Relaxed structures: amorphous C72H17Si11 at 2.152 g/cm³

A learned potential made each cell by melting and quenching, and DFT then relaxed it at 0 K.

A cell of the glass, at a fixed density (C84H20Si13), relaxed in r2SCAN+rVV10:
117
Lattice="10.2465 0 0 0 10.2465 0 0 0 10.2465" pbc="T T T"
C 2.951 2.403 0.163
H 3.131 1.351 0.314
Si 9.897 10.031 0.267
C 9.234 1.383 0.429
C 3.423 4.767 0.581
C 0.259 3.42 0.737
C 3.681 3.373 0.827
C 3.885 7.147 1.019
H 1.021 5.355 1.085
H 1.01 7.267 1.136
C 4.61 9.532 1.13
C 5.331 1.648 1.16
H 6.921 9.231 1.243
C 9.623 2.471 1.256
C 4.059 5.765 1.35
C 4.889 3.041 1.51
C 0.788 4.415 1.556
C 4.66 0.532 1.748
H 7.738 4.427 1.731
C 6.887 8.323 1.834
C 4.355 8.294 1.902
Si 9.612 8.751 2.019
C 5.641 4.074 2.113
C 5.146 5.391 2.165
C 0.765 7.587 2.161
C 8.13 7.733 2.175
C 7.053 3.788 2.29
C 5.726 7.816 2.28
H 1.688 8.062 2.496
C 9.022 2.442 2.624
C 3.626 0.667 2.707
H 3.264 1.674 2.849
C 7.59 2.69 2.888
C 1.266 4.286 2.877
C 5.679 6.55 3.04
C 0.437 6.485 3.071
C 8.193 6.765 3.173
C 3.47 8.536 3.168
C 2.945 9.859 3.267
C 1.706 3.048 3.511
C 1.438 5.497 3.507
Si 8.998 0.029 3.679
C 9.744 1.891 3.715
C 6.978 6.286 3.731
C 9.47 6.288 3.697
C 0.977 1.948 3.808
H 2.746 3.091 3.842
C 6.916 1.922 3.948
H 4.787 2.296 4.028
C 4.516 6.56 3.983
C 3.439 7.464 4.073
Si 1.675 0.329 4.385
C 7.375 0.633 4.407
C 5.639 2.223 4.721
C 9.485 5.53 4.93
C 6.992 5.613 4.936
C 1.787 5.725 4.893
C 4.495 5.646 4.995
H 5.653 3.189 5.228
C 2.539 6.988 5.264
Si 0.066 9.177 5.269
C 6.418 0.123 5.424
Si 8.732 1.925 5.354
C 8.236 5.218 5.501
C 0.517 5.287 5.599
C 5.729 5.317 5.602
H 6.505 8.193 5.569
C 5.442 1.062 5.682
C 3.181 5.582 5.653
C 6.697 9.09 6.17
Si 2.729 0.019 6.355
Si 1.728 8.133 6.499
Si 8.164 3.82 6.612
C 4.346 0.915 6.731
Si 0.012 0.845 6.787
C 0.646 4.635 6.838
Si 8.504 9.08 6.813
C 3.117 4.756 6.856
C 5.614 4.786 6.873
C 4.373 4.272 7.306
H 4.678 0.083 7.358
C 1.669 0.999 7.435
C 9.792 3.875 7.415
H 4.9 7.232 7.429
C 1.889 4.483 7.476
C 6.075 9.053 7.54
H 6.774 0.776 7.739
C 6.697 4.253 7.738
C 3.857 1.924 7.783
C 9.024 0.24 8.019
C 5.156 8.103 8.025
C 2.489 1.856 8.141
C 4.707 3.07 8.063
Si 10.08 7.857 8.052
H 2.712 6.639 8.155
C 6.341 10.2 8.276
H 7.136 5.032 8.386
C 6.032 3.154 8.465
C 9.834 3.164 8.571
H 9.045 5.729 8.688
C 1.905 4.163 8.94
C 9.706 9.45 8.872
Si 8.612 1.806 9.034
C 2.978 6.4 9.173
C 9.673 6.457 9.2
C 2.093 2.712 9.291
C 4.568 8.32 9.269
C 5.826 0.181 9.541
C 6.804 2.44 9.486
C 0.703 3.352 9.527
H 0.303 5.926 9.56
C 2.692 5.152 9.693
C 3.69 7.353 9.901
H 9.111 6.872 10.043
C 4.995 9.415 10.059
C 6.026 1.407 10.224
H 7.159 3.212 10.191

A cell of the glass, at a fixed density (C85H20Si13), relaxed in r2SCAN+rVV10:
118
Lattice="10.2759 0 0 0 10.2759 0 0 0 10.2759" pbc="T T T"
H 4.131 5.878 0.042
H 7.603 0.644 0.073
C 4.858 8.34 0.058
C 6.181 7.561 0.221
C 1.512 0.811 0.346
Si 2.072 2.645 0.346
C 0.427 5.479 0.414
C 2.806 0.011 0.567
C 9.6 6.5 0.59
C 3.939 2.376 0.789
Si 10.018 8.377 0.787
C 2.57 8.894 0.824
H 7.594 5.92 0.891
C 3.758 8.084 0.886
C 7.672 0.254 1.085
C 4.939 3.511 1.08
C 8.085 9.071 1.151
C 1.478 8.265 1.385
C 1.152 5.02 1.604
C 8.421 6.045 1.596
Si 9.83 2.872 1.681
C 1.325 3.593 1.834
C 3.53 7.1 1.913
Si 0.627 0.901 2.089
C 7.236 0.993 2.138
Si 3.6 0.876 2.161
Si 6.478 2.822 2.16
Si 5.956 7.405 2.214
C 2.044 7.23 2.268
C 4.549 6.253 2.415
Si 8.324 4.355 2.533
C 8.045 8.482 2.523
Si 4.467 4.5 2.635
C 1.614 5.882 2.571
C 8.005 7.035 2.72
H 10.246 10.066 2.809
C 2.034 3.123 2.973
C 2.077 1.645 3.115
Si 4.453 9.043 3.314
C 7.485 0.459 3.526
C 5.556 3.432 3.731
C 8.025 9.318 3.676
C 2.745 4.095 3.796
C 2.19 5.471 3.852
H 8.216 1.138 3.996
Si 2.25 8.151 3.976
C 8.186 6.529 4.104
H 2.133 1.299 4.15
C 8.254 5.121 4.239
H 6.218 4.039 4.356
C 4.597 2.731 4.628
C 2.402 6.457 4.823
Si 6.182 0.365 4.909
C 3.418 3.434 4.927
H 7.78 2.536 5.016
C 8.268 8.813 4.991
C 5.042 9.191 5.133
C 4.782 1.494 5.187
C 8.234 7.415 5.251
H 5.474 8.224 5.401
C 8.045 4.586 5.518
C 8.071 3.131 5.884
C 3.786 0.867 5.996
C 3.951 9.67 6.05
H 0.42 0.538 6.053
H 9.123 2.849 6.079
C 2.769 3.105 6.089
C 8.329 9.704 6.193
C 7.395 0.389 6.291
C 2.559 6.256 6.311
H 4.82 6.431 6.442
C 2.848 1.76 6.589
C 7.742 5.449 6.559
C 8.003 6.858 6.577
C 3.108 8.89 6.784
C 1.888 3.911 6.911
C 1.666 5.255 7.017
C 0.223 0.159 7.054
C 7.234 2.711 7.083
C 3.947 6.328 7.082
C 2.987 7.472 7.189
C 7.048 1.363 7.321
H 2.377 9.467 7.33
C 9.379 9.646 7.264
H 9.92 5.551 7.563
C 1.905 1.724 7.693
C 7.054 5.03 7.731
H 4.323 4.384 7.788
H 6.248 9.113 7.934
C 1.519 3.028 7.984
C 6.694 3.699 7.97
C 7.672 7.281 7.95
C 1.016 0.644 8.112
C 0.614 5.688 8.059
C 4.047 5.341 8.238
H 2.482 7.446 8.155
H 0.686 6.757 8.27
C 6.151 0.931 8.355
C 6.914 6.188 8.535
C 5.789 9.873 8.545
H 3.04 5.18 8.619
C 9.192 9.14 8.566
C 8.063 8.269 8.919
C 5.93 3.295 9.11
C 5.598 1.907 9.217
C 1.145 3.511 9.289
C 0.758 0.247 9.431
C 0.648 4.894 9.391
C 4.828 9.505 9.503
C 4.832 5.501 9.58
C 6.06 6.357 9.608
C 10.109 9.472 9.58
Si 9.445 3.432 9.656
H 9.106 6.488 9.894
C 3.983 0.251 9.969
C 4.503 1.525 10
C 5.311 4.154 10.036
C 7.468 8.317 10.212

A cell of the glass, at a fixed density (C84H20Si13), relaxed in r2SCAN+rVV10:
117
Lattice="10.2465 0 0 0 10.2465 0 0 0 10.2465" pbc="T T T"
C 2.553 1.429 0
C 6.802 6.029 0.025
C 1.79 6.208 0.009
H 1.533 5.207 0.34
C 1.65 8.553 0.32
C 3.086 2.656 0.369
C 8.907 4.231 0.377
C 8.054 6.504 0.609
C 8.38 10.101 0.575
H 1.931 0.9 0.715
Si 10.098 2.763 0.718
C 4.489 5.435 0.671
C 5.698 6.173 0.893
C 1.888 7.285 0.913
C 0.6 9.276 0.962
C 8.832 5.406 1.149
C 7.472 9.035 1.065
C 8.21 7.74 1.202
H 5.462 0.878 1.258
C 2.648 3.145 1.652
C 6.195 9.159 1.817
Si 8.638 1.272 1.85
C 1.291 2.998 1.941
H 6.803 3.879 1.891
C 3.647 5.279 1.947
C 5.392 0.076 1.99
C 6.051 6.632 2.285
H 7.117 6.56 2.324
C 2.218 7.354 2.31
C 0.556 9.112 2.323
C 3.611 3.895 2.467
C 8.859 7.785 2.47
C 9.024 5.421 2.577
C 5.703 8.052 2.583
Si 7.008 2.667 2.745
C 3.02 6.262 2.776
C 4.438 0.203 3.002
H 3.842 1.112 3.031
C 1.648 8.452 3.032
C 9.598 8.825 3.091
C 0.67 3.123 3.189
Si 9.164 3.754 3.347
C 8.781 6.599 3.274
C 4.81 8.206 3.639
Si 4.751 3.48 3.797
Si 5.787 5.61 3.873
C 4.172 9.433 3.934
Si 8.437 0.25 3.968
H 7.12 9.825 4.045
C 3.29 6.3 4.249
C 1.797 8.971 4.43
C 1.165 2.831 4.45
C 4.588 6.969 4.485
C 9.58 8.929 4.538
H 2.177 2.464 4.619
C 8.246 6.861 4.608
C 3.023 9.498 4.933
Si 7.839 2.26 4.951
H 1.591 5.38 5.005
C 9.22 3.604 5.197
C 7.193 5.988 5.239
C 8.662 8.014 5.235
C 0.608 9.182 5.192
C 2.53 5.843 5.269
C 0.36 3.301 5.512
C 4.953 7.324 5.88
H 5.001 8.405 5.983
H 4.284 1.502 6.062
Si 8.258 4.756 6.279
C 3.037 10.047 6.26
H 5.179 5 6.412
C 6.31 6.678 6.361
C 8.135 8.343 6.505
H 2.122 3.517 6.645
C 1.078 3.823 6.607
C 0.661 9.534 6.554
C 2.861 6.018 6.663
C 4.118 0.71 6.813
H 5.091 0.201 6.898
Si 6.874 2.969 6.893
H 4.591 3.621 6.925
H 9.769 6.632 6.961
C 4.175 6.678 7.022
C 7.019 7.742 7.028
C 1.91 9.857 7.08
C 5.369 5.709 7.22
C 0.762 4.959 7.303
C 9.645 5.604 7.33
C 8.525 9.4 7.422
C 9.86 9.745 7.565
C 1.975 5.717 7.69
C 5.263 3.377 7.76
H 1.193 2.344 8.016
C 6.451 8.582 8.045
C 3.766 1.357 8.149
C 4.066 7.719 8.079
C 7.397 9.584 8.322
H 9.3 5.733 8.366
C 5.556 4.721 8.539
C 5.1 8.53 8.516
Si 8.161 2.45 8.641
C 4.392 2.528 8.582
C 1.829 10.032 8.578
C 2.834 7.709 8.744
C 0.207 0.018 8.859
Si 0.093 1.901 8.861
C 2.155 6.455 8.931
C 2.764 0.869 8.998
C 6.872 4.937 9.329
C 2.167 8.784 9.329
H 4.853 9.238 9.308
Si 7.124 0.63 9.599
C 7.956 4.062 9.55
C 3.966 3.28 9.708
C 4.527 4.593 9.767
H 9.479 8.593 9.795
C 9.765 9.58 10.188

A cell of the glass, at a fixed density (C83H20Si12), relaxed in r2SCAN+rVV10:
115
Lattice="10.1473 0 0 0 10.1473 0 0 0 10.1473" pbc="T T T"
Si 4.124 6.957 0.096
Si 8.957 5.155 0.204
C 8.143 9.975 0.337
Si 2.352 10.13 0.346
C 3.393 3.018 0.369
C 9.409 9.428 0.62
C 6.309 1.299 0.734
H 6.653 4.411 0.655
Si 0.753 7.12 0.946
H 6.874 7.37 0.964
C 2.073 3.386 1.074
C 7.082 0.195 1.263
C 4.575 3.154 1.334
C 5.607 2.214 1.606
Si 8.122 6.86 1.579
C 9.515 8.261 1.611
C 2.178 4.773 1.696
H 1.766 2.622 1.802
H 4.128 9.472 1.757
C 0.995 5.613 1.924
C 3.101 9.758 2.036
C 3.392 5.191 2.117
C 4.512 4.263 2.201
H 0.287 1.525 2.306
H 3.234 0.627 2.445
H 9.826 3.387 2.388
Si 4.266 6.783 2.488
C 7.037 10.124 2.678
C 6.152 2.257 2.931
H 8.952 1.139 3.101
C 9.664 8.678 3.09
C 10.035 1.075 3.233
C 5.439 4.545 3.246
C 0.34 5.294 3.225
C 2.669 8.936 3.237
C 9.669 3.971 3.295
H 8.6 4.231 3.286
C 0.359 9.84 3.316
C 6.636 1.046 3.485
H 3.5 2.228 3.539
H 9.812 6.099 3.514
H 10.111 7.841 3.639
C 6.202 3.448 3.695
Si 7.198 6.667 3.74
C 3.479 7.939 3.683
C 5.378 5.964 3.842
Si 7.819 8.914 3.834
C 1.589 9.602 3.943
H 1.137 5.244 3.974
H 2.858 4.446 4.337
C 0.272 1.846 4.437
C 10.039 3.18 4.51
C 3.399 2.433 4.599
C 6.752 0.919 4.958
C 3.052 3.635 5.027
C 3.638 7.423 5.034
C 6.567 3.375 5.098
C 4.578 6.32 5.19
C 1.681 10.109 5.234
H 3.618 1.614 5.276
H 0.268 5.937 5.441
C 7.389 9.909 5.396
C 0.919 1.177 5.507
C 6.326 2.07 5.736
C 0.047 3.808 5.725
Si 8.009 5.833 5.732
C 6.74 4.497 5.908
H 2.958 3.866 6.077
C 9.853 5.219 6.053
C 3.06 8.055 6.183
C 2.383 9.414 6.256
C 4.691 5.734 6.494
H 0.021 7.967 6.617
C 0.97 1.764 6.785
C 0.638 3.153 6.838
C 7.848 9.68 6.798
H 8.934 9.83 6.845
C 5.615 2.119 6.93
C 5.712 4.661 6.962
C 5.095 3.387 7.356
C 0.237 5.347 7.44
C 3.2 7.404 7.444
Si 7.834 7.633 7.357
C 3.897 6.192 7.598
C 9.752 7.758 7.615
C 2.16 9.891 7.559
C 5.019 1.111 7.765
C 0.927 4.184 7.804
C 1.275 0.82 7.868
C 7.187 10.131 7.979
C 5.697 10.092 8.091
C 0.063 6.5 8.222
C 4.132 3.151 8.287
H 9.949 8.606 8.273
C 4.045 1.752 8.639
C 6.587 7.164 8.642
Si 6.084 5.369 8.726
Si 3.132 8.792 8.745
C 5.008 9.109 8.772
C 9.214 1.381 8.912
C 0.334 0.701 8.966
C 1.817 3.988 8.966
C 4.133 5.481 9.021
C 7.919 0.651 9.194
C 3.376 4.054 9.158
C 5.513 7.875 9.2
C 8.996 2.71 9.292
C 7.564 2.981 9.501
C 10.142 6.393 9.607
C 6.977 1.75 9.699
C 3.345 1.592 9.843
C 7.226 4.367 9.857
C 1.154 3.535 10.042
C 9.848 3.579 9.997
C 0.467 9.972 10.1
